Relaxed structures: P4/mmm FePt(100) on Fd-3m LaRh2(110)

4 cells of FePt(100) on 1 of LaRh2(110), with [010] along [1-10]; the film is strained by +2.8% and −1.1% in the plane and −0.9% along its normal. The learned potential PET-MAD placed the film on the substrate, for up to three pairs of terminations. DFT then relaxed up to 6 Å on each side of the interface, with the rest of the substrate held and the rest of the film rigid, and the same atoms of each slab alone.

The interface (20 Fe, 10 La, 20 Pt and 20 Rh atoms), relaxed in r2SCAN+rVV10:
70
Lattice="5.3938 0 0 0 7.628 0 0 0 40.32" pbc="T T F"
La 5.385 2.224 7.377
La 2.693 7.329 7.405
Rh 1.357 4.763 7.611
Rh 4.052 4.763 7.607
Rh 2.704 2.838 8.745
Rh 0.003 6.692 8.744
Rh 1.35 0.953 10.046
Rh 4.048 0.952 10.051
La 0.002 3.803 10.218
La 2.697 5.726 10.22
Rh 0.003 6.696 11.446
Rh 2.699 2.834 11.45
La 2.697 0 12.82
La 0 1.907 12.82
Rh 1.348 4.768 12.82
Rh 4.045 4.768 12.82
Rh 2.697 2.861 14.169
Rh 0 6.675 14.169
Rh 1.348 0.954 15.549
Rh 4.045 0.953 15.549
La 5.393 3.794 15.507
La 2.696 5.736 15.502
Rh 2.698 2.866 16.838
Rh 0.002 6.668 16.838
Rh 1.35 4.767 18.212
Rh 4.047 4.768 18.211
La 0.003 2.135 18.406
La 2.7 7.404 18.394
Rh 2.701 2.762 19.513
Rh 0.003 6.776 19.514
Fe 1.356 4.766 20.751
Fe 4.055 4.765 20.751
Fe 1.357 0.948 21.039
Fe 4.052 0.948 21.039
Pt 0.009 2.917 22.063
Pt 2.706 6.615 22.062
Pt 2.706 2.906 22.161
Pt 0.009 6.62 22.163
Fe 1.358 0.953 23.518
Fe 4.055 0.953 23.518
Fe 1.359 4.765 23.538
Fe 4.054 4.765 23.538
Pt 0.01 2.86 24.832
Pt 2.707 6.675 24.831
Pt 2.707 2.857 24.86
Pt 0.01 6.673 24.859
Fe 1.359 0.952 26.185
Fe 4.055 0.952 26.185
Fe 1.359 4.766 26.185
Fe 4.055 4.766 26.185
Pt 0.01 2.859 27.536
Pt 2.707 2.859 27.536
Pt 0.01 6.673 27.536
Pt 2.707 6.673 27.536
Fe 1.359 0.952 28.887
Fe 4.055 0.952 28.887
Fe 1.359 4.766 28.887
Fe 4.055 4.766 28.887
Pt 0.01 2.859 30.237
Pt 2.707 2.859 30.237
Pt 0.01 6.673 30.237
Pt 2.707 6.673 30.237
Fe 1.359 0.952 31.588
Fe 4.055 0.952 31.588
Fe 1.359 4.766 31.588
Fe 4.055 4.766 31.588
Pt 0.01 2.859 32.939
Pt 2.707 2.859 32.939
Pt 0.01 6.673 32.939
Pt 2.707 6.673 32.939

The strained slab of P4/mmm FePt(100) alone (20 Fe and 20 Pt atoms), relaxed in r2SCAN+rVV10:
40
Lattice="5.3938 0 0 0 7.628 0 0 0 25.6" pbc="T T F"
Fe 1.367 0.964 6.994
Fe 4.063 0.964 6.994
Fe 1.367 4.778 6.994
Fe 4.063 4.778 6.994
Pt 0.018 2.871 8.018
Pt 2.715 2.871 8.018
Pt 0.018 6.685 8.018
Pt 2.715 6.685 8.018
Fe 1.367 0.964 9.444
Fe 4.064 0.964 9.444
Fe 1.367 4.778 9.444
Fe 4.064 4.778 9.444
Pt 0.019 2.871 10.776
Pt 2.716 2.871 10.776
Pt 0.019 6.685 10.776
Pt 2.716 6.685 10.776
Fe 1.368 0.964 12.125
Fe 4.065 0.964 12.125
Fe 1.368 4.778 12.125
Fe 4.065 4.778 12.125
Pt 0.02 2.871 13.475
Pt 2.717 2.871 13.475
Pt 0.02 6.685 13.475
Pt 2.717 6.685 13.475
Fe 1.368 0.964 14.826
Fe 4.065 0.964 14.826
Fe 1.368 4.778 14.826
Fe 4.065 4.778 14.826
Pt 0.02 2.871 16.177
Pt 2.717 2.871 16.177
Pt 0.02 6.685 16.177
Pt 2.717 6.685 16.177
Fe 1.368 0.964 17.527
Fe 4.065 0.964 17.527
Fe 1.368 4.778 17.527
Fe 4.065 4.778 17.527
Pt 0.02 2.871 18.878
Pt 2.717 2.871 18.878
Pt 0.02 6.685 18.878
Pt 2.717 6.685 18.878

The interface (20 Fe, 10 La, 20 Pt and 20 Rh atoms), relaxed in r2SCAN+rVV10:
70
Lattice="5.3938 0 0 0 7.628 0 0 0 40.32" pbc="T T F"
La 5.385 2.224 7.333
La 2.693 7.329 7.361
Rh 1.357 4.763 7.567
Rh 4.052 4.763 7.563
Rh 2.704 2.838 8.701
Rh 0.003 6.692 8.7
Rh 1.35 0.953 10.002
Rh 4.048 0.952 10.007
La 0.002 3.803 10.174
La 2.697 5.726 10.177
Rh 2.699 2.834 11.407
Rh 0.003 6.696 11.403
La 2.697 0 12.776
La 0 1.907 12.776
Rh 1.348 4.768 12.776
Rh 4.045 4.768 12.776
Rh 2.697 2.861 14.125
Rh 0 6.675 14.125
Rh 1.348 0.954 15.493
Rh 4.045 0.956 15.493
La 0.001 3.787 15.47
La 2.697 5.751 15.468
Rh 2.694 2.825 16.805
Rh 5.392 6.714 16.805
Rh 1.345 4.771 18.125
Rh 4.041 4.771 18.125
La 5.389 2.157 18.401
La 2.692 7.387 18.397
Rh 2.693 2.85 19.441
Rh 5.39 6.689 19.441
Pt 1.344 4.769 20.834
Pt 4.04 4.769 20.834
Pt 1.344 0.955 20.869
Pt 4.041 0.955 20.869
Fe 2.692 2.876 22.152
Fe 5.39 2.878 22.169
Fe 2.693 6.66 22.169
Fe 5.389 6.662 22.152
Pt 1.344 4.769 23.532
Pt 4.041 4.769 23.532
Pt 1.344 0.955 23.553
Pt 4.041 0.955 23.553
Fe 2.692 2.864 24.895
Fe 5.389 2.863 24.9
Fe 2.692 6.675 24.9
Fe 5.389 6.674 24.895
Pt 1.344 0.955 26.225
Pt 4.041 0.955 26.225
Pt 1.344 4.769 26.225
Pt 4.041 4.769 26.225
Fe 2.692 2.862 27.576
Fe 5.389 2.862 27.576
Fe 2.692 6.676 27.576
Fe 5.389 6.676 27.576
Pt 1.344 0.955 28.927
Pt 4.041 0.955 28.927
Pt 1.344 4.769 28.927
Pt 4.041 4.769 28.927
Fe 2.692 2.862 30.278
Fe 5.389 2.862 30.278
Fe 2.692 6.676 30.278
Fe 5.389 6.676 30.278
Pt 1.344 0.955 31.628
Pt 4.041 0.955 31.628
Pt 1.344 4.769 31.628
Pt 4.041 4.769 31.628
Fe 2.692 2.862 32.979
Fe 5.389 2.862 32.979
Fe 2.692 6.676 32.979
Fe 5.389 6.676 32.979

The strained slab of P4/mmm FePt(100) alone (20 Fe and 20 Pt atoms), relaxed in r2SCAN+rVV10:
40
Lattice="5.3938 0 0 0 7.628 0 0 0 25.6" pbc="T T F"
Pt 1.342 0.953 6.806
Pt 4.039 0.953 6.806
Pt 1.342 4.767 6.806
Pt 4.039 4.767 6.806
Fe 2.691 2.86 8.055
Fe 5.388 2.86 8.055
Fe 2.691 6.674 8.055
Fe 5.388 6.674 8.055
Pt 1.343 0.953 9.458
Pt 4.04 0.953 9.458
Pt 1.343 4.767 9.458
Pt 4.04 4.767 9.458
Fe 2.691 2.86 10.82
Fe 5.388 2.86 10.82
Fe 2.691 6.674 10.82
Fe 5.388 6.674 10.82
Pt 1.343 0.953 12.125
Pt 4.04 0.953 12.125
Pt 1.343 4.767 12.125
Pt 4.04 4.767 12.125
Fe 2.692 2.86 13.475
Fe 5.389 2.86 13.475
Fe 2.692 6.674 13.475
Fe 5.389 6.674 13.475
Pt 1.343 0.953 14.826
Pt 4.04 0.953 14.826
Pt 1.343 4.767 14.826
Pt 4.04 4.767 14.826
Fe 2.692 2.86 16.177
Fe 5.389 2.86 16.177
Fe 2.692 6.674 16.177
Fe 5.389 6.674 16.177
Pt 1.343 0.953 17.527
Pt 4.04 0.953 17.527
Pt 1.343 4.767 17.527
Pt 4.04 4.767 17.527
Fe 2.692 2.86 18.878
Fe 5.389 2.86 18.878
Fe 2.692 6.674 18.878
Fe 5.389 6.674 18.878

The interface (20 Fe, 10 La, 20 Pt and 20 Rh atoms), relaxed in r2SCAN+rVV10:
70
Lattice="5.3938 0 0 0 7.628 0 0 0 40.32" pbc="T T F"
Rh 2.714 3.082 6.86
La 0.003 3.451 7.526
La 2.698 5.859 7.834
Rh 1.352 0.948 8.101
Rh 4.048 0.943 8.102
Rh 0.004 6.635 9.232
Rh 2.7 2.842 9.376
La 5.389 1.975 10.615
Rh 1.335 4.753 10.552
Rh 4.056 4.758 10.552
La 2.693 7.601 10.673
Rh 2.697 2.889 12.014
Rh 0 6.656 11.956
Rh 1.348 0.953 13.324
Rh 4.045 0.953 13.324
La 0 3.814 13.324
La 2.697 5.721 13.324
Rh 2.696 2.845 14.703
Rh 5.393 6.647 14.668
La 5.391 1.959 15.961
La 2.694 7.566 16.003
Rh 1.348 4.767 16.086
Rh 4.04 4.769 16.085
Rh 2.694 2.873 17.338
Rh 5.392 6.713 17.331
Rh 1.315 0.991 18.62
Rh 4.072 0.99 18.619
La 5.39 3.648 18.892
La 2.692 6.182 19.11
Rh 2.696 2.868 19.959
Pt 1.339 0.887 21.273
Pt 4.046 0.881 21.272
Pt 1.347 4.724 21.367
Pt 4.039 4.731 21.366
Fe 2.698 2.784 22.623
Fe 5.384 2.789 22.645
Fe 2.689 6.663 22.644
Fe 5.39 6.666 22.573
Pt 1.339 0.896 23.996
Pt 4.044 0.892 23.996
Pt 1.338 4.752 24.039
Pt 4.044 4.755 24.039
Fe 2.692 2.818 25.358
Fe 5.387 2.822 25.368
Fe 2.691 6.643 25.389
Fe 5.389 6.643 25.401
Pt 1.343 0.918 26.701
Pt 4.04 0.918 26.701
Pt 1.343 4.732 26.701
Pt 4.04 4.732 26.701
Fe 2.692 2.825 28.052
Fe 5.388 2.825 28.052
Fe 2.692 6.639 28.052
Fe 5.388 6.639 28.052
Pt 1.343 0.918 29.402
Pt 4.04 0.918 29.402
Pt 1.343 4.732 29.402
Pt 4.04 4.732 29.402
Fe 2.692 2.825 30.753
Fe 5.388 2.825 30.753
Fe 2.692 6.639 30.753
Fe 5.388 6.639 30.753
Pt 1.343 0.918 32.104
Pt 4.04 0.918 32.104
Pt 1.343 4.732 32.104
Pt 4.04 4.732 32.104
Fe 2.692 2.825 33.455
Fe 5.388 2.825 33.455
Fe 2.692 6.639 33.455
Fe 5.388 6.639 33.455
